Relaxed structures from a DFT study of interstitial Na at the extrinsic stacking fault on (111) in SiC (F-43m)

They can include metastable forms and reference structures, such as a clean host or a free molecule. Learned potentials proposed many of the starting structures, and made any amorphous part.

A guest at one site (C120NaSi120, charge +1), relaxed in r2SCAN:
241
Lattice="9.2414 -5.3355 0 0 10.671 0 0 0 25.1666" pbc="T T T"
Si 4.634 -2.675 0.004
Si 7.688 -2.674 0.004
Si 6.206 -0.026 0.02
Si 7.714 2.661 0.004
Si 9.196 5.31 0.02
Si 0 5.351 0.004
Si 3.08 5.388 0.02
Si 6.161 5.351 0.004
Si 1.527 7.996 0.004
Si 3.081 -0.112 0.083
Si 1.443 2.724 0.083
Si 4.718 2.724 0.083
C 4.623 -2.666 1.889
C 7.701 -2.669 1.89
C 3.081 -0.014 1.928
C 6.172 -0.006 1.902
C 1.528 2.675 1.928
C 4.633 2.675 1.928
C 7.702 2.666 1.889
C 0.002 5.337 1.889
C 3.081 5.349 1.902
C 6.159 5.337 1.889
C 9.23 5.33 1.902
C 1.538 8.005 1.889
Si 6.161 -3.556 2.526
Si 9.227 -3.564 2.54
Si 4.635 -0.897 2.54
Si 7.709 -0.893 2.531
Si 3.081 1.779 2.532
Si 6.175 1.771 2.54
Si 7.694 4.443 2.531
Si 1.54 4.463 2.54
Si 4.621 4.463 2.54
Si 0 7.115 2.526
Si 3.081 7.123 2.531
Si 1.526 9.774 2.54
C 6.161 -3.557 4.407
C 9.238 -3.559 4.414
C 4.625 -0.891 4.414
C 7.706 -0.891 4.41
C 3.081 1.779 4.408
C 6.165 1.776 4.415
C 7.697 4.444 4.41
C 1.541 4.451 4.414
C 4.62 4.451 4.415
C 0 7.115 4.407
C 3.081 7.12 4.41
C 1.536 9.78 4.414
Si 3.081 -1.777 5.043
Si 6.165 -1.78 5.042
Si 1.539 0.889 5.041
Si 4.623 0.889 5.041
Si 7.705 0.887 5.042
Si 0.001 3.557 5.043
Si 3.081 3.56 5.041
Si 6.16 3.557 5.043
Si 9.238 3.556 5.042
Si 1.541 6.229 5.042
Si 4.62 6.229 5.042
Si 7.698 6.223 5.042
C 3.08 -1.777 6.922
C 6.162 -1.779 6.921
C 1.54 0.89 6.92
C 4.621 0.89 6.921
C 7.703 0.889 6.921
C 0.001 3.557 6.922
C 3.08 3.557 6.921
C 6.16 3.557 6.922
C 9.24 3.557 6.921
C 1.54 6.227 6.921
C 4.621 6.227 6.921
C 7.7 6.224 6.921
Si 4.621 -2.666 7.549
Si 7.702 -2.668 7.549
Si -0.001 0 7.548
Si 3.08 0.001 7.549
Si 6.162 0 7.548
Si 1.541 2.668 7.549
Si 4.62 2.668 7.549
Si 7.701 2.667 7.549
Si 0.001 5.336 7.549
Si 3.08 5.337 7.548
Si 6.16 5.336 7.549
Si 1.54 8.005 7.549
C 4.621 -2.667 9.43
C 7.701 -2.668 9.43
C 0 0 9.429
C 3.08 0.001 9.43
C 6.161 0 9.429
C 1.54 2.668 9.43
C 4.62 2.668 9.43
C 7.701 2.668 9.43
C 0 5.336 9.43
C 3.08 5.336 9.429
C 6.16 5.336 9.43
C 1.54 8.004 9.43
Si 6.161 -3.557 10.059
Si 1.54 -0.889 10.06
Si 4.621 -0.889 10.06
Si 7.701 -0.889 10.059
Si 0 1.779 10.06
Si 3.08 1.779 10.06
Si 6.161 1.779 10.06
Si 1.54 4.447 10.06
Si 4.62 4.447 10.06
Si 7.701 4.447 10.059
Si 0 7.114 10.059
Si 3.08 7.115 10.059
C 6.161 -3.557 11.948
C 1.54 -0.889 11.949
C 4.621 -0.889 11.949
C 7.701 -0.889 11.949
C 0 1.779 11.949
C 3.08 1.779 11.95
C 6.161 1.779 11.949
C 1.54 4.447 11.949
C 4.62 4.447 11.949
C 7.701 4.447 11.949
C 0 7.114 11.948
C 3.08 7.114 11.949
Si 4.621 -2.668 12.569
Si 7.701 -2.667 12.569
Si 0 0 12.57
Si 3.08 0 12.57
Si 6.161 0 12.57
Si 1.54 2.668 12.57
Si 4.621 2.668 12.57
Si 7.701 2.668 12.569
Si 0 5.336 12.569
Si 3.08 5.336 12.57
Si 6.161 5.336 12.569
Si 1.54 8.003 12.569
C 4.621 -2.668 14.455
C 7.7 -2.667 14.455
C 0 0 14.455
C 3.08 0 14.456
C 6.161 0 14.455
C 1.539 2.668 14.456
C 4.621 2.668 14.456
C 7.702 2.668 14.455
C -0.001 5.336 14.455
C 3.08 5.336 14.455
C 6.161 5.336 14.455
C 1.54 8.003 14.455
Si 7.701 -4.445 15.081
Si 6.16 -1.778 15.081
Si 9.239 -1.777 15.08
Si 1.54 0.889 15.081
Si 4.621 0.889 15.081
Si 7.7 0.89 15.081
Si 3.08 3.558 15.081
Si 6.163 3.558 15.08
Si 1.54 6.224 15.081
Si 4.621 6.224 15.081
Si 0.001 8.893 15.081
Si 3.08 8.891 15.08
C 7.702 -4.444 16.976
C 6.158 -1.778 16.976
C 9.237 -1.776 16.973
C 1.54 0.889 16.975
C 4.621 0.889 16.975
C 7.699 0.892 16.976
C 3.08 3.558 16.975
C 6.165 3.56 16.973
C 1.539 6.223 16.976
C 4.621 6.223 16.976
C 0.002 8.893 16.976
C 3.08 8.888 16.973
Si 7.698 -2.665 17.592
Si 0 0 17.593
Si 3.08 -0.006 17.585
Si 6.161 0 17.593
Si 9.238 0.002 17.592
Si 1.535 2.671 17.585
Si 4.626 2.671 17.585
Si 7.704 2.67 17.592
Si 3.08 5.336 17.593
Si 6.164 5.337 17.592
Si 1.541 8 17.592
Si 4.62 8 17.592
C 7.695 -2.663 19.483
C 0 0.001 19.487
C 3.08 -0.01 19.474
C 6.161 0 19.487
C 9.235 0.004 19.483
C 1.531 2.673 19.474
C 4.629 2.673 19.474
C 7.707 2.672 19.483
C 3.08 5.336 19.487
C 6.167 5.339 19.483
C 1.541 7.996 19.483
C 4.62 7.996 19.483
Si 6.161 -3.557 20.11
Si 9.231 -3.552 20.093
Si 4.622 -0.9 20.093
Si 7.7 -0.888 20.111
Si 3.08 1.779 20.054
Si 6.171 1.783 20.093
Si 7.702 4.447 20.111
Si 1.531 4.454 20.093
Si 4.63 4.454 20.093
Si 0 7.114 20.11
Si 3.08 7.113 20.111
Si 1.539 9.771 20.093
C 3.08 1.779 21.908
C 6.161 -3.557 22.006
C 9.206 -3.551 21.989
C 4.633 -0.923 21.989
C 7.703 -0.89 22.009
C 6.197 1.785 21.989
C 7.699 4.446 22.009
C 1.517 4.475 21.989
C 4.643 4.475 21.989
C 0 7.115 22.006
C 3.08 7.117 22.009
C 1.527 9.748 21.989
Si 6.175 -1.792 22.64
Si 9.237 -1.776 22.637
Si 1.44 0.832 22.554
Si 4.721 0.832 22.554
Si 7.72 0.885 22.64
Si 9.227 3.543 22.64
Si 6.165 3.56 22.637
Si 3.08 3.673 22.554
Si 1.535 6.244 22.64
Si 4.626 6.244 22.64
Si 7.682 6.22 22.64
Si 3.08 8.888 22.637
Na 3.08 1.779 23.896
C 6.165 -1.788 24.532
C 9.21 -1.76 24.533
C 7.711 0.891 24.532
C 9.237 3.548 24.532
C 6.193 3.576 24.533
C 1.534 6.234 24.532
C 4.627 6.233 24.532
C 7.691 6.227 24.532
C 3.08 8.856 24.533
C 1.461 0.844 24.568
C 4.7 0.844 24.568
C 3.08 3.649 24.568

A guest at one site (C120NaSi120, charge +1), relaxed in r2SCAN:
241
Lattice="9.2414 -5.3355 0 0 10.671 0 0 0 25.1666" pbc="T T T"
Si 7.698 -2.665 0
Si 6.175 0 0.008
Si 1.534 2.681 0.008
Si 4.627 2.681 0.008
Si 7.704 2.67 0
Si 0 5.336 0.001
Si 3.08 5.333 0
Si 6.161 5.336 0.001
Si 9.227 5.335 0.008
Si 1.532 7.992 0.008
Si 4.628 7.992 0.008
Si 3.08 0.001 0.223
C 4.624 -2.668 1.893
C 7.703 -2.668 1.884
C 6.163 -0.002 1.893
C 1.541 2.672 1.893
C 4.619 2.672 1.893
C 7.699 2.667 1.884
C 0 5.336 1.885
C 3.08 5.338 1.884
C 6.161 5.336 1.885
C 9.239 5.333 1.893
C 1.537 8.003 1.893
C 3.08 0.001 2.009
Si 6.165 -3.559 2.522
Si 7.705 -0.892 2.522
Si -0.001 1.779 2.522
Si 6.161 1.779 2.522
Si 9.237 1.777 2.522
Si 7.697 4.444 2.522
Si 1.541 4.452 2.522
Si 4.62 4.452 2.522
Si 3.08 7.114 2.522
Si 4.647 -0.904 2.557
Si 3.08 1.809 2.557
Si 1.514 9.767 2.557
C 6.163 -3.557 4.404
C 4.628 -0.893 4.424
C 7.703 -0.89 4.404
C 0 1.779 4.404
C 3.08 1.788 4.424
C 6.16 1.779 4.404
C 9.239 1.778 4.404
C 1.541 4.449 4.404
C 4.62 4.449 4.404
C 7.699 4.445 4.404
C 3.08 7.115 4.404
C 1.533 9.778 4.424
Si 7.702 -4.447 5.035
Si 6.168 -1.782 5.044
Si 1.537 0.892 5.043
Si 4.624 0.892 5.043
Si 7.7 0.888 5.035
Si 0.002 3.558 5.035
Si 3.08 3.566 5.044
Si 6.159 3.558 5.035
Si 9.234 3.553 5.044
Si 1.539 6.227 5.035
Si 4.622 6.227 5.035
Si 3.08 8.889 5.043
C 7.702 -4.446 6.917
C 3.08 -1.779 6.922
C 6.164 -1.78 6.922
C 1.539 0.89 6.922
C 4.621 0.89 6.922
C 7.7 0.889 6.917
C 0.001 3.557 6.917
C 3.08 3.561 6.922
C 6.16 3.557 6.917
C 9.238 3.556 6.922
C 1.54 6.226 6.917
C 4.621 6.226 6.917
Si 9.24 -5.336 7.547
Si 4.622 -2.668 7.547
Si 7.703 -2.669 7.547
Si 3.08 0.001 7.547
Si 6.162 0 7.547
Si 1.54 2.67 7.547
Si 4.62 2.67 7.547
Si 7.699 2.667 7.547
Si 0 5.336 7.544
Si 3.08 5.339 7.547
Si 6.161 5.336 7.544
Si 1.539 8.003 7.547
C 4.621 -2.667 9.429
C 7.702 -2.668 9.429
C -0.001 0 9.429
C 3.08 0.001 9.429
C 6.161 0 9.429
C 1.54 2.669 9.429
C 4.62 2.669 9.429
C 7.7 2.668 9.429
C 0 5.336 9.427
C 3.08 5.337 9.429
C 6.161 5.336 9.427
C 1.54 8.004 9.429
Si 6.161 -3.557 10.058
Si 1.54 -0.889 10.059
Si 4.621 -0.889 10.059
Si 7.701 -0.889 10.058
Si 0 1.779 10.059
Si 3.08 1.779 10.059
Si 6.16 1.779 10.059
Si 1.54 4.447 10.058
Si 4.62 4.447 10.058
Si 7.7 4.447 10.058
Si -0.001 7.114 10.058
Si 3.08 7.115 10.059
C 6.161 -3.556 11.949
C 1.54 -0.889 11.949
C 4.62 -0.889 11.949
C 7.701 -0.889 11.949
C 0 1.779 11.949
C 3.08 1.779 11.949
C 6.161 1.779 11.949
C 1.54 4.447 11.949
C 4.62 4.447 11.949
C 7.701 4.447 11.949
C 0 7.115 11.949
C 3.08 7.115 11.949
Si 4.62 -2.667 12.569
Si 7.701 -2.667 12.569
Si -0.001 0.001 12.569
Si 3.08 0.001 12.569
Si 6.161 0.001 12.569
Si 1.54 2.668 12.569
Si 4.621 2.668 12.569
Si 7.701 2.668 12.569
Si 0 5.336 12.569
Si 3.08 5.336 12.569
Si 6.161 5.336 12.569
Si 1.54 8.004 12.569
C 4.62 -2.668 14.456
C 7.7 -2.667 14.456
C -0.001 0.001 14.456
C 3.08 0.001 14.456
C 6.161 0.001 14.456
C 1.539 2.668 14.456
C 4.621 2.668 14.456
C 7.702 2.669 14.456
C 0 5.336 14.456
C 3.08 5.335 14.456
C 6.161 5.336 14.456
C 1.54 8.003 14.456
Si 7.7 -4.445 15.082
Si 3.08 -1.778 15.082
Si 6.159 -1.777 15.08
Si 9.24 -1.777 15.082
Si 1.54 0.89 15.081
Si 4.62 0.89 15.081
Si 7.702 0.89 15.082
Si 3.08 3.556 15.08
Si 6.161 3.558 15.082
Si 1.54 6.225 15.082
Si 4.62 6.225 15.082
Si 0.001 8.894 15.08
C 7.699 -4.444 16.977
C 3.08 -1.778 16.977
C 6.156 -1.775 16.974
C 9.239 -1.777 16.977
C 1.54 0.89 16.977
C 4.62 0.89 16.977
C 7.703 0.892 16.977
C 3.08 3.553 16.974
C 6.163 3.558 16.977
C 1.541 6.223 16.977
C 4.62 6.223 16.977
C 0.004 8.896 16.974
Si 9.24 -5.333 17.591
Si 7.694 -2.663 17.588
Si 3.08 0.001 17.595
Si 6.162 0.003 17.591
Si 1.538 2.668 17.591
Si 4.623 2.668 17.591
Si 7.708 2.673 17.588
Si 0 5.336 17.596
Si 3.08 5.328 17.588
Si 6.161 5.336 17.596
Si 1.541 8.002 17.591
Si 4.619 8.002 17.591
C 9.238 -5.328 19.484
C 7.684 -2.657 19.478
C 3.08 0.001 19.489
C 6.163 0.007 19.484
C 1.533 2.668 19.484
C 4.627 2.668 19.484
C 7.718 2.678 19.478
C 0 5.336 19.49
C 3.08 5.317 19.478
C 6.161 5.336 19.49
C 1.544 7.998 19.484
C 4.616 7.998 19.484
Si 9.218 -3.543 20.075
Si 4.625 -0.891 20.099
Si 7.699 -0.882 20.111
Si 3.08 1.784 20.099
Si 6.184 1.793 20.075
Si 1.535 4.442 20.111
Si 4.625 4.442 20.111
Si 7.703 4.454 20.111
Si 0.007 7.113 20.111
Si 3.08 7.088 20.075
Si 6.154 7.113 20.111
Si 1.535 9.78 20.099
C 9.144 -3.5 21.969
C 4.642 -0.901 21.988
C 7.693 -0.872 22.007
C 3.08 1.804 21.988
C 6.258 1.835 21.969
C 1.53 4.432 22.007
C 4.631 4.432 22.007
C 7.709 4.463 22.007
C 3.08 7.002 21.969
C 0.018 7.114 22.007
C 6.142 7.114 22.007
C 1.518 9.77 21.988
Si 6.167 -1.781 22.641
Si 9.219 -1.746 22.644
Si 7.74 0.893 22.644
Si 1.361 0.993 22.564
Si 4.8 0.993 22.564
Si 3.08 3.564 22.641
Si 6.183 3.59 22.644
Si 9.235 3.554 22.641
Si 1.523 6.19 22.643
Si 4.637 6.19 22.644
Si 7.662 6.229 22.644
Si 3.08 8.686 22.564
Na 3.08 0.001 23.281
C 7.695 -4.442 24.529
C 6.159 -1.777 24.532
C 9.235 -1.774 24.529
C 7.707 0.893 24.529
C 3.08 3.556 24.531
C 6.167 3.562 24.529
C 1.54 6.218 24.529
C 4.621 6.218 24.529
C 0.001 8.894 24.531
C 1.513 0.905 24.554
C 4.647 0.905 24.554
C 3.08 8.862 24.554

A guest at one site (C120NaSi120, charge +1), relaxed in r2SCAN:
241
Lattice="9.2414 -5.3355 0 0 10.671 0 0 0 25.1666" pbc="T T T"
C 4.621 -2.668 1.878
C 7.701 -2.667 1.878
C 0.001 0 1.878
C 3.081 0 1.878
C 6.161 0 1.878
C 1.541 2.668 1.878
C 4.621 2.668 1.878
C 7.702 2.668 1.878
C 0 5.336 1.878
C 3.081 5.335 1.878
C 6.161 5.336 1.878
C 1.541 8.003 1.878
Si 6.161 -3.557 2.501
Si 1.541 -0.889 2.501
Si 4.621 -0.889 2.501
Si 7.701 -0.889 2.501
Si 0 1.779 2.501
Si 3.081 1.779 2.501
Si 6.161 1.779 2.501
Si 1.54 4.446 2.501
Si 4.621 4.446 2.501
Si 7.702 4.447 2.501
Si 0 7.114 2.501
Si 3.081 7.114 2.501
C 6.161 -3.557 4.388
C 1.541 -0.889 4.388
C 4.621 -0.889 4.388
C 7.7 -0.888 4.387
C 0 1.779 4.388
C 3.081 1.779 4.388
C 6.161 1.779 4.388
C 1.54 4.446 4.388
C 4.621 4.446 4.388
C 7.703 4.447 4.387
C 0 7.114 4.388
C 3.081 7.113 4.387
Si 7.702 -4.445 5.008
Si 6.16 -1.778 5.008
Si 9.24 -1.777 5.007
Si 1.54 0.889 5.008
Si 4.621 0.889 5.008
Si 7.701 0.89 5.008
Si 3.081 3.557 5.008
Si 6.163 3.558 5.007
Si 1.54 6.224 5.008
Si 4.621 6.224 5.008
Si 0.001 8.893 5.008
Si 3.081 8.891 5.007
C 7.702 -4.444 6.898
C 6.159 -1.778 6.898
C 9.238 -1.776 6.896
C 1.54 0.889 6.898
C 4.621 0.889 6.898
C 7.701 0.891 6.898
C 3.081 3.558 6.898
C 6.165 3.559 6.896
C 1.539 6.223 6.898
C 4.622 6.223 6.898
C 0.002 8.893 6.898
C 3.081 8.888 6.896
Si 7.699 -2.666 7.517
Si -0.001 0 7.515
Si 3.081 -0.006 7.51
Si 6.162 0 7.515
Si 9.239 0.002 7.517
Si 1.535 2.671 7.51
Si 4.626 2.671 7.51
Si 7.704 2.67 7.517
Si 3.081 5.337 7.515
Si 6.164 5.337 7.517
Si 1.541 8 7.517
Si 4.621 8 7.517
C 7.697 -2.665 9.409
C 3.081 -0.01 9.4
C 6.164 -0.001 9.408
C 9.237 0.003 9.409
C 1.532 2.673 9.4
C 4.63 2.673 9.4
C 7.706 2.671 9.409
C 3.081 5.339 9.408
C 6.166 5.339 9.409
C 9.239 5.334 9.408
C 1.54 7.998 9.409
C 4.621 7.998 9.409
Si 6.161 -3.557 10.039
Si 9.23 -3.559 10.021
Si 4.629 -0.897 10.021
Si 7.702 -0.889 10.04
Si 3.081 1.779 9.984
Si 6.172 1.776 10.021
Si 7.701 4.446 10.04
Si 1.537 4.457 10.021
Si 4.624 4.457 10.021
Si 0 7.114 10.039
Si 3.081 7.115 10.04
Si 1.533 9.774 10.021
C 3.081 1.779 11.842
C 6.161 -3.557 11.939
C 9.206 -3.562 11.922
C 4.643 -0.918 11.922
C 7.699 -0.888 11.942
C 6.197 1.774 11.922
C 7.703 4.448 11.942
C 1.527 4.48 11.922
C 4.634 4.48 11.922
C 0 7.114 11.939
C 3.081 7.112 11.942
C 1.518 9.754 11.922
Si 3.081 -0.114 12.483
Si 1.441 2.725 12.483
Si 4.72 2.725 12.483
Si 7.682 -2.663 12.571
Si 6.165 -0.002 12.567
Si 9.228 0.015 12.571
Si 7.721 2.673 12.571
Si 3.081 5.34 12.567
Si 9.238 5.334 12.567
Si 6.175 5.35 12.571
Si 1.535 7.984 12.571
Si 4.626 7.984 12.571
Na 3.081 1.779 13.829
C 7.691 -2.669 14.462
C 3.081 -0.093 14.494
C 6.193 -0.018 14.462
C 9.238 0.011 14.462
C 1.46 2.715 14.494
C 4.702 2.715 14.494
C 7.712 2.666 14.462
C 6.165 5.346 14.462
C 9.21 5.317 14.462
C 3.081 5.373 14.462
C 1.533 7.995 14.462
C 4.628 7.995 14.462
Si 7.688 -4.44 15.106
Si 6.162 -1.793 15.106
Si 9.196 -1.752 15.119
Si 7.715 0.896 15.106
Si 9.24 3.543 15.106
Si 6.207 3.584 15.119
Si 1.528 6.233 15.106
Si 4.633 6.233 15.106
Si 3.081 8.84 15.119
Si 1.443 0.833 15.183
Si 4.718 0.833 15.183
Si 3.081 3.67 15.183
C 7.701 -4.444 16.997
C 6.16 -1.779 16.997
C 9.231 -1.772 17.005
C 1.529 0.883 17.033
C 4.633 0.883 17.033
C 7.702 0.891 16.997
C 3.081 3.571 17.033
C 6.172 3.564 17.005
C 1.539 6.224 16.997
C 4.622 6.224 16.997
C 0.001 8.892 16.997
C 3.081 8.88 17.005
Si 7.698 -2.668 17.635
Si 3.081 -0.014 17.64
Si 6.176 -0.008 17.649
Si 9.24 0.004 17.635
Si 1.528 2.675 17.64
Si 4.633 2.675 17.64
Si 7.705 2.668 17.635
Si 6.163 5.339 17.635
Si 9.226 5.327 17.649
Si 3.081 5.353 17.649
Si 1.538 8.001 17.635
Si 4.623 8 17.635
C 4.622 -2.668 19.514
C 7.7 -2.668 19.514
C 3.081 -0.002 19.515
C 6.166 -0.003 19.521
C 1.538 2.669 19.515
C 4.623 2.669 19.515
C 7.702 2.667 19.514
C 0.001 5.337 19.514
C 3.081 5.342 19.521
C 6.161 5.337 19.514
C 9.236 5.333 19.521
C 1.539 8.003 19.514
Si 6.161 -3.557 20.146
Si 9.239 -3.557 20.146
Si 4.623 -0.891 20.146
Si 7.705 -0.891 20.148
Si 3.081 1.779 20.142
Si 6.164 1.778 20.146
Si 1.54 4.449 20.146
Si 4.622 4.449 20.146
Si 7.698 4.444 20.148
Si 0 7.114 20.146
Si 3.081 7.118 20.148
Si 1.539 9.78 20.146
C 6.161 -3.557 22.026
C 1.54 -0.889 22.025
C 4.621 -0.889 22.025
C 7.703 -0.89 22.027
C 0 1.779 22.025
C 3.081 1.779 22.022
C 6.162 1.779 22.025
C 1.54 4.447 22.025
C 4.621 4.447 22.025
C 7.7 4.446 22.027
C 0 7.114 22.026
C 3.081 7.116 22.027
Si 7.701 -4.446 22.654
Si 3.081 -1.777 22.654
Si 6.162 -1.778 22.654
Si 1.541 0.89 22.652
Si 4.621 0.89 22.652
Si 7.702 0.889 22.654
Si 0.001 3.557 22.654
Si 3.081 3.557 22.652
Si 6.161 3.557 22.654
Si 1.54 6.226 22.654
Si 4.621 6.226 22.654
Si 0 8.893 22.654
C 7.701 -4.446 24.535
C 3.081 -1.778 24.536
C 6.161 -1.778 24.535
C 1.541 0.89 24.534
C 4.621 0.89 24.534
C 7.701 0.889 24.535
C 0.001 3.557 24.536
C 3.081 3.557 24.534
C 6.161 3.557 24.536
C 1.541 6.225 24.535
C 4.621 6.225 24.535
C 0 8.893 24.535
Si 4.621 -2.667 25.161
Si 7.701 -2.668 25.161
Si 0.001 0 25.16
Si 3.081 0.001 25.16
Si 6.161 0 25.16
Si 1.541 2.668 25.16
Si 4.621 2.668 25.16
Si 7.701 2.668 25.161
Si 0 5.336 25.161
Si 3.081 5.335 25.16
Si 6.161 5.336 25.161
Si 1.541 8.004 25.161

A guest at one site (C120NaSi120, charge +1), relaxed in r2SCAN:
241
Lattice="9.2414 -5.3355 0 0 10.671 0 0 0 25.1666" pbc="T T T"
Na 1.541 0.89 1.244
C 7.67 -2.649 1.881
C 3.16 -0.045 1.916
C 6.172 0.002 1.88
C 9.235 0.009 1.88
C 4.653 2.687 1.881
C 7.698 2.659 1.88
C 1.541 2.76 1.916
C 3.087 5.345 1.88
C 6.151 5.338 1.88
C 9.162 5.291 1.916
C 1.541 7.967 1.881
C 4.625 7.994 1.88
Si 4.666 -0.915 2.535
Si 7.701 -0.873 2.519
Si 6.175 1.772 2.519
Si 9.229 1.771 2.519
Si 7.656 4.421 2.535
Si 1.541 4.499 2.535
Si 4.622 4.462 2.519
Si 3.094 7.107 2.519
Si 6.148 7.108 2.519
Si 9.144 -3.5 2.597
Si 3.178 1.835 2.598
Si 1.541 9.67 2.598
C 9.229 -3.549 4.442
C 4.632 -0.895 4.417
C 7.703 -0.887 4.404
C 3.093 1.787 4.442
C 6.162 1.777 4.404
C 9.24 1.78 4.404
C 4.619 4.448 4.404
C 7.69 4.441 4.417
C 1.541 4.46 4.417
C 3.083 7.116 4.404
C 6.161 7.113 4.404
C 1.541 9.768 4.442
Si 6.169 -1.782 5.046
Si 1.541 0.89 5.047
Si 7.702 0.89 5.04
Si 6.154 3.554 5.046
Si 1.541 6.234 5.046
Si 4.621 6.226 5.04
Si 3.095 -1.786 5.055
Si 4.635 0.882 5.055
Si 9.228 3.549 5.055
Si 0 3.574 5.055
Si 3.081 3.574 5.055
Si 7.687 6.218 5.055
C 3.085 -1.78 6.929
C 6.166 -1.78 6.925
C 1.541 0.89 6.923
C 4.625 0.887 6.929
C 7.701 0.89 6.921
C 0.001 3.562 6.929
C 3.08 3.562 6.929
C 6.157 3.555 6.925
C 9.238 3.556 6.929
C 1.541 6.231 6.925
C 4.621 6.226 6.921
C 7.698 6.223 6.929
Si 4.625 -2.669 7.556
Si 7.703 -2.668 7.557
Si 3.083 0 7.555
Si 6.165 -0.002 7.556
Si 1.541 2.671 7.555
Si 4.62 2.668 7.557
Si 7.698 2.667 7.556
Si 0.001 5.34 7.556
Si 3.08 5.34 7.556
Si 6.158 5.334 7.556
Si 9.24 5.335 7.555
Si 1.541 8.005 7.557
C 4.622 -2.668 9.435
C 7.702 -2.667 9.435
C 0 0.001 9.434
C 3.081 0.001 9.434
C 6.163 0 9.435
C 1.541 2.669 9.434
C 4.62 2.668 9.435
C 7.7 2.668 9.435
C 0 5.338 9.435
C 3.081 5.338 9.435
C 6.16 5.335 9.435
C 1.541 8.005 9.435
Si 6.162 -3.557 10.068
Si 1.541 -0.888 10.067
Si 4.622 -0.889 10.067
Si 7.702 -0.889 10.068
Si 0.001 1.779 10.067
Si 3.081 1.779 10.067
Si 6.161 1.779 10.068
Si 1.541 4.448 10.067
Si 4.62 4.447 10.068
Si 7.701 4.447 10.067
Si 0 7.116 10.068
Si 3.081 7.116 10.068
C 6.162 -3.556 11.954
C 1.541 -0.888 11.954
C 4.621 -0.889 11.954
C 7.702 -0.889 11.954
C 0.001 1.779 11.954
C 3.081 1.779 11.954
C 6.161 1.779 11.954
C 1.541 4.447 11.954
C 4.621 4.447 11.954
C 7.701 4.447 11.954
C 0 7.115 11.954
C 3.081 7.115 11.954
Si 4.621 -2.667 12.577
Si 7.702 -2.667 12.578
Si 0 0.001 12.577
Si 3.081 0.001 12.577
Si 6.161 0.001 12.577
Si 1.541 2.669 12.577
Si 4.621 2.668 12.578
Si 7.701 2.668 12.577
Si 0 5.336 12.577
Si 3.081 5.336 12.577
Si 6.161 5.336 12.577
Si 1.541 8.004 12.578
C 4.621 -2.667 14.46
C 7.701 -2.667 14.461
C 0 0.001 14.46
C 3.081 0.001 14.46
C 6.161 0.001 14.46
C 1.541 2.669 14.46
C 4.621 2.669 14.461
C 7.702 2.668 14.46
C 0 5.336 14.46
C 3.081 5.336 14.46
C 6.161 5.336 14.46
C 1.541 8.004 14.461
Si 7.702 -4.445 15.088
Si 3.081 -1.778 15.088
Si 6.161 -1.777 15.088
Si 1.541 0.89 15.089
Si 4.621 0.89 15.088
Si 7.702 0.89 15.089
Si 0 3.558 15.088
Si 3.081 3.558 15.088
Si 6.162 3.558 15.088
Si 1.541 6.225 15.088
Si 4.621 6.226 15.089
Si 0 8.893 15.088
C 7.702 -4.445 16.98
C 3.08 -1.778 16.98
C 6.16 -1.777 16.98
C 1.541 0.89 16.98
C 4.621 0.891 16.98
C 7.702 0.89 16.981
C 0 3.557 16.98
C 3.081 3.557 16.98
C 6.163 3.559 16.98
C 1.541 6.224 16.98
C 4.621 6.226 16.981
C 0.001 8.893 16.98
Si 4.62 -2.667 17.599
Si 7.7 -2.666 17.597
Si 0 0.001 17.598
Si 3.081 0.001 17.598
Si 6.161 0.001 17.599
Si 1.541 2.669 17.598
Si 4.623 2.67 17.597
Si 7.703 2.669 17.599
Si 0 5.335 17.599
Si 3.081 5.335 17.599
Si 6.162 5.337 17.599
Si 1.541 8.002 17.597
C 4.619 -2.667 19.488
C 7.698 -2.665 19.485
C 0 0.001 19.487
C 3.081 0.001 19.487
C 6.16 0.003 19.488
C 1.541 2.669 19.487
C 4.625 2.671 19.485
C 7.704 2.669 19.488
C 0 5.334 19.488
C 3.082 5.334 19.488
C 6.163 5.338 19.488
C 1.541 7.999 19.485
Si 6.158 -3.554 20.107
Si 9.237 -3.553 20.1
Si 4.621 -0.888 20.108
Si 7.698 -0.887 20.107
Si 3.086 1.782 20.1
Si 6.164 1.782 20.107
Si 1.541 4.447 20.108
Si 4.625 4.448 20.107
Si 7.702 4.447 20.108
Si 0.001 7.111 20.107
Si 3.08 7.111 20.107
Si 1.541 9.777 20.1
C 6.155 -3.552 21.999
C 9.233 -3.551 21.989
C 4.621 -0.888 22.002
C 7.695 -0.885 21.999
C 3.09 1.784 21.989
C 6.167 1.783 21.999
C 1.541 4.447 22.002
C 7.702 4.447 22.002
C 4.628 4.45 21.999
C 0.001 7.107 21.999
C 3.08 7.107 21.999
C 1.541 9.772 21.989
Si 7.691 -4.441 22.608
Si 6.16 -1.777 22.626
Si 9.233 -1.771 22.608
Si 1.541 0.89 22.569
Si 4.632 0.895 22.608
Si 7.702 0.89 22.625
Si 9.24 3.546 22.608
Si 3.09 3.565 22.608
Si 6.163 3.559 22.626
Si 1.541 6.224 22.626
Si 4.621 6.226 22.625
Si 3.082 8.882 22.608
C 1.541 0.89 24.423
C 6.163 -1.779 24.524
C 9.219 -1.75 24.504
C 4.657 0.896 24.504
C 7.702 0.89 24.521
C 9.229 3.524 24.504
C 3.104 3.586 24.504
C 6.16 3.557 24.524
C 1.541 6.228 24.524
C 4.621 6.226 24.521
C 7.666 6.231 24.504
C 3.094 8.859 24.504
Si 3.181 -0.057 25.069
Si 1.541 2.784 25.069
Si 9.141 5.278 25.069
Si 7.697 -2.665 25.152
Si 6.181 -0.004 25.155
Si 9.236 0.02 25.155
Si 4.625 2.671 25.152
Si 7.688 2.654 25.155
Si 6.142 5.331 25.155
Si 3.086 5.355 25.155
Si 1.541 7.999 25.152
Si 4.635 7.99 25.155
